Relaxed crystal structures

UNi2Sn (Fm-3m), relaxed in r2SCAN:
{"group": "Fm-3m", "cell": {"a": 6.486}, "sites": [["Ni", "8c", 0.25, 0.25, 0.25], ["U", "4a", 0, 0, 0], ["Sn", "4b", 0.5, 0.5, 0.5]]}

UPd2Sn (I4/mmm), relaxed in r2SCAN:
{"group": "I4/mmm", "cell": {"a": 4.769, "c": 7.066}, "sites": [["U", "2a", 0, 0, 0], ["Pd", "4d", 0, 0.5, 0.25], ["Sn", "2b", 0, 0, 0.5]]}

ThPd2Sn (Fm-3m), no spin, relaxed in r2SCAN:
{"group": "Fm-3m", "cell": {"a": 6.962}, "sites": [["Th", "4a", 0, 0, 0], ["Pd", "8c", 0.25, 0.25, 0.25], ["Sn", "4b", 0.5, 0.5, 0.5]]}

PaPd2Sn (Fm-3m), relaxed in r2SCAN:
{"group": "Fm-3m", "cell": {"a": 6.838}, "sites": [["Pd", "8c", 0.25, 0.25, 0.25], ["Pa", "4a", 0, 0, 0], ["Sn", "4b", 0.5, 0.5, 0.5]]}

ThRh2Sn (I4/mmm), no spin, relaxed in r2SCAN:
{"group": "I4/mmm", "cell": {"a": 4.966, "c": 6.47}, "sites": [["Th", "2a", 0, 0, 0], ["Rh", "4d", 0, 0.5, 0.25], ["Sn", "2b", 0, 0, 0.5]]}

NpRh2Sn (Fm-3m), relaxed in r2SCAN:
{"group": "Fm-3m", "cell": {"a": 6.691}, "sites": [["Rh", "8c", 0.25, 0.25, 0.25], ["Np", "4a", 0, 0, 0], ["Sn", "4b", 0.5, 0.5, 0.5]]}

NpRh2Sn (Fm-3m), no spin, relaxed in r2SCAN:
{"group": "Fm-3m", "cell": {"a": 6.608}, "sites": [["Rh", "8c", 0.25, 0.25, 0.25], ["Np", "4a", 0, 0, 0], ["Sn", "4b", 0.5, 0.5, 0.5]]}

Th2AlSn (Fm-3m), relaxed in r2SCAN:
{"group": "Fm-3m", "cell": {"a": 7.645}, "sites": [["Th", "8c", 0.25, 0.25, 0.25], ["Al", "4a", 0, 0, 0], ["Sn", "4b", 0.5, 0.5, 0.5]]}

Ac2AlSn (Fm-3m), relaxed in r2SCAN:
{"group": "Fm-3m", "cell": {"a": 8.103}, "sites": [["Ac", "8c", 0.25, 0.25, 0.25], ["Al", "4a", 0, 0, 0], ["Sn", "4b", 0.5, 0.5, 0.5]]}
